Relaxed crystal structures

K2RuO4 (P-3m1), relaxed in r2SCAN:
{"group": "P-3m1", "cell": {"a": 6.149, "c": 7.859}, "sites": [["K", "1a", 0, 0, 0], ["K", "1b", 0, 0, 0.5], ["K", "2d", "1/3", "2/3", 0.8485], ["Ru", "2d", "1/3", "2/3", 0.3055], ["O", "2d", "1/3", "2/3", 0.5274], ["O", "6i", 0.1802, 0.8198, 0.2156]]}

RbSrRuO4 (P4/nmm), relaxed in r2SCAN:
{"group": "P4/nmm", "origin": 2, "cell": {"a": 3.912, "c": 13.407}, "sites": [["Rb", "2c", 0.25, 0.25, 0.5988], ["Sr", "2c", 0.25, 0.25, 0.9014], ["Ru", "2c", 0.25, 0.25, 0.2377], ["O", "2c", 0.25, 0.25, 0.3757], ["O", "2c", 0.25, 0.25, 0.0847], ["O", "4f", 0.75, 0.25, 0.2275]]}

KRuO3 (Cmcm), relaxed in PBE:
{"group": "Cmcm", "cell": {"a": 3.786, "b": 18.319, "c": 3.972}, "sites": [["Ru", "4c", 0, 0.0672, 0.25], ["O", "4c", 0, 0.1692, 0.25], ["O", "4c", 0, 0.9509, 0.25], ["O", "4c", 0, 0.5651, 0.25], ["K", "4c", 0, 0.3221, 0.25]]}

KRuO3 (Cmcm), relaxed in r2SCAN:
{"group": "Cmcm", "cell": {"a": 3.784, "b": 17.914, "c": 3.947}, "sites": [["Ru", "4c", 0, 0.0683, 0.25], ["O", "4c", 0, 0.1707, 0.25], ["O", "4c", 0, 0.9497, 0.25], ["O", "4c", 0, 0.5659, 0.25], ["K", "4c", 0, 0.3235, 0.25]]}

CsBaRuO4 (P4/nmm), relaxed in r2SCAN:
{"group": "P4/nmm", "origin": 2, "cell": {"a": 3.992, "c": 14.504}, "sites": [["Cs", "2c", 0.25, 0.25, 0.6006], ["Ba", "2c", 0.25, 0.25, 0.9025], ["Ru", "2c", 0.25, 0.25, 0.2332], ["O", "2c", 0.25, 0.25, 0.3602], ["O", "2c", 0.25, 0.25, 0.0918], ["O", "4f", 0.75, 0.25, 0.2256]]}

RbBaRuO4 (P4/nmm), relaxed in r2SCAN:
{"group": "P4/nmm", "origin": 2, "cell": {"a": 3.968, "c": 13.783}, "sites": [["Rb", "2c", 0.25, 0.25, 0.5967], ["Ba", "2c", 0.25, 0.25, 0.8976], ["Ru", "2c", 0.25, 0.25, 0.2472], ["O", "2c", 0.25, 0.25, 0.381], ["O", "2c", 0.25, 0.25, 0.0975], ["O", "4f", 0.75, 0.25, 0.2383]]}
